Relaxed structures: Fm-3m ThGe(100) on Fm-3m TaN(100)

1 cell of ThGe(100) on 2 of TaN(100), with [01-1] along [001]; the film is strained by +2.2% and +2.2% in the plane and −0.3% along its normal. The learned potential PET-MAD placed the film on the substrate, for up to three pairs of terminations. DFT then relaxed up to 6 Å on each side of the interface, with the rest of the substrate held and the rest of the film rigid, and the same atoms of each slab alone.

The strained slab of Fm-3m ThGe(100) alone (4 Ge and 4 Th atoms), relaxed in r2SCAN+rVV10:
8
Lattice="3.1032 3.1032 0 -3.1032 3.1032 0 0 0 22.4" pbc="T T F"
Ge 1.536 4.457 6.653
Th -1.567 4.456 6.759
Ge -1.568 4.457 9.694
Th 1.536 4.456 9.68
Th -1.565 4.455 12.695
Ge 1.533 4.457 12.704
Th 1.535 4.455 15.621
Ge -1.565 4.457 15.78
